Relaxed structures: Li2VSe2

In Li2VSe2, every V atom was replaced by Cr or Co. Each began in the structure of Li2VSe2, and the atoms and the lattice relaxed within its symmetry.

Li2VSe2 (P-4m2), spin-polarized, relaxed in PBEsol (VASP):
{"group": "P-4m2", "cell": {"a": 4.161, "c": 5.926}, "sites": [["Li", "1a", 0, 0, 0], ["Li", "1d", 0, 0, 0.5], ["Se", "2g", 0, 0.5, 0.2645], ["V", "1c", 0.5, 0.5, 0.5]]}
